Relaxed structures: Fm-3m NbN(100) on Fm-3m TaC(100)

1 cell of NbN(100) on 1 of TaC(100), with [01-1] along [011]; the film is strained by +1.2% and +1.2% in the plane and −0.1% along its normal. The learned potential PET-MAD placed the film on the substrate, for up to three pairs of terminations. DFT then relaxed up to 6 Å on each side of the interface, with the rest of the substrate held and the rest of the film rigid, and the same atoms of each slab alone.

The strained slab of Fm-3m NbN(100) alone (6 N and 6 Nb atoms), relaxed in r2SCAN+rVV10:
12
Lattice="3.1504 0 0 0 3.1504 0 0 0 25.6" pbc="T T F"
N 0.014 0.043 7.133
Nb 1.59 1.625 7.471
Nb 0.01 3.034 9.431
N 1.585 1.456 9.575
N 0.015 0.045 11.631
Nb 1.59 1.666 11.841
N 1.582 1.198 13.892
Nb 0.007 2.773 13.892
N 0.011 2.779 16.05
Nb 1.585 1.202 16.221
Nb 0.012 2.776 18.142
N 1.59 1.203 18.412
